Relaxed surfaces of Sb4Te3As2 (P-3m1)

Miller indices refer to the conventional cell with roughly a = 4.2 Å, c = 17.9 Å. A slab's termination, or an adsorbate's site, needn't be the most stable one. Unless it was free, the lattice is the bulk crystal's, which may come from another functional.

A (0001) slab (2 As, 4 Sb and 3 Te atoms), relaxed in r2SCAN+D4 with the first 3 atoms held:
9
Lattice="4.1722 0 0 -2.0861 3.6132 0 0 0 29.2739" pbc="T T F"
Sb 0 0 11.901
Te 0 2.409 14.575
Sb 2.086 1.204 16.326
Sb 0 0 7.108
As 0 2.409 8.47
As 2.086 1.204 10.559
Te 0 0 18.358
Sb 0 2.409 20.389
Te 2.086 1.204 22.123
